Relaxed crystal structures

K2NiP2 (Cmcm), relaxed in r2SCAN+rVV10:
{"group": "Cmcm", "cell": {"a": 9.791, "b": 7.981, "c": 5.725}, "sites": [["K", "8g", 0.1973, 0.5637, 0.25], ["Ni", "4c", 0, 0.9607, 0.25], ["P", "8f", 0, 0.2137, 0.0563]]}

HgP4 (P2/m), relaxed in r2SCAN+rVV10:
{"group": "P2/m", "cell": {"a": 4.439, "b": 3.286, "c": 8.027, "beta": 99.79}, "sites": [["Hg", "1f", 0, 0.5, 0.5], ["P", "2m", 0.1239, 0, 0.1349], ["P", "2n", 0.4564, 0.5, 0.1349]]}

Rb3P4F3 (P2/m), relaxed in r2SCAN+rVV10:
{"group": "P2/m", "cell": {"a": 4.462, "b": 3.35, "c": 13.151, "beta": 97.09}, "sites": [["Rb", "1h", 0.5, 0.5, 0.5], ["Rb", "2n", 0.9317, 0.5, 0.3125], ["F", "1c", 0, 0, 0.5], ["F", "2m", 0.4327, 0, 0.3139], ["P", "2m", 0.1168, 0, 0.0807], ["P", "2n", 0.4446, 0.5, 0.081]]}

K3P4F3 (P2/m), relaxed in r2SCAN+rVV10:
{"group": "P2/m", "cell": {"a": 4.315, "b": 3.294, "c": 12.567, "beta": 97.29}, "sites": [["K", "1h", 0.5, 0.5, 0.5], ["K", "2n", 0.9329, 0.5, 0.3197], ["F", "1c", 0, 0, 0.5], ["F", "2m", 0.4346, 0, 0.3203], ["P", "2m", 0.1134, 0, 0.0854], ["P", "2n", 0.4528, 0.5, 0.0856]]}

K3P4F3 (P2/m), relaxed in r2SCAN+rVV10:
{"group": "P2/m", "cell": {"a": 4.051, "b": 3.433, "c": 13.344, "beta": 95.97}, "sites": [["K", "1g", 0.5, 0, 0.5], ["K", "2n", 0.9331, 0.5, 0.3036], ["F", "1f", 0, 0.5, 0.5], ["F", "2m", 0.4341, 0, 0.3036], ["P", "2m", 0.1018, 0, 0.0809], ["P", "2n", 0.4566, 0.5, 0.0809]]}

K3P4F3 (P2/m), relaxed in r2SCAN:
{"group": "P2/m", "cell": {"a": 4.339, "b": 3.306, "c": 12.827, "beta": 97.51}, "sites": [["K", "1h", 0.5, 0.5, 0.5], ["K", "2n", 0.9302, 0.5, 0.3208], ["F", "1c", 0, 0, 0.5], ["F", "2m", 0.4321, 0, 0.3217], ["P", "2m", 0.1151, 0, 0.0836], ["P", "2n", 0.4518, 0.5, 0.0837]]}
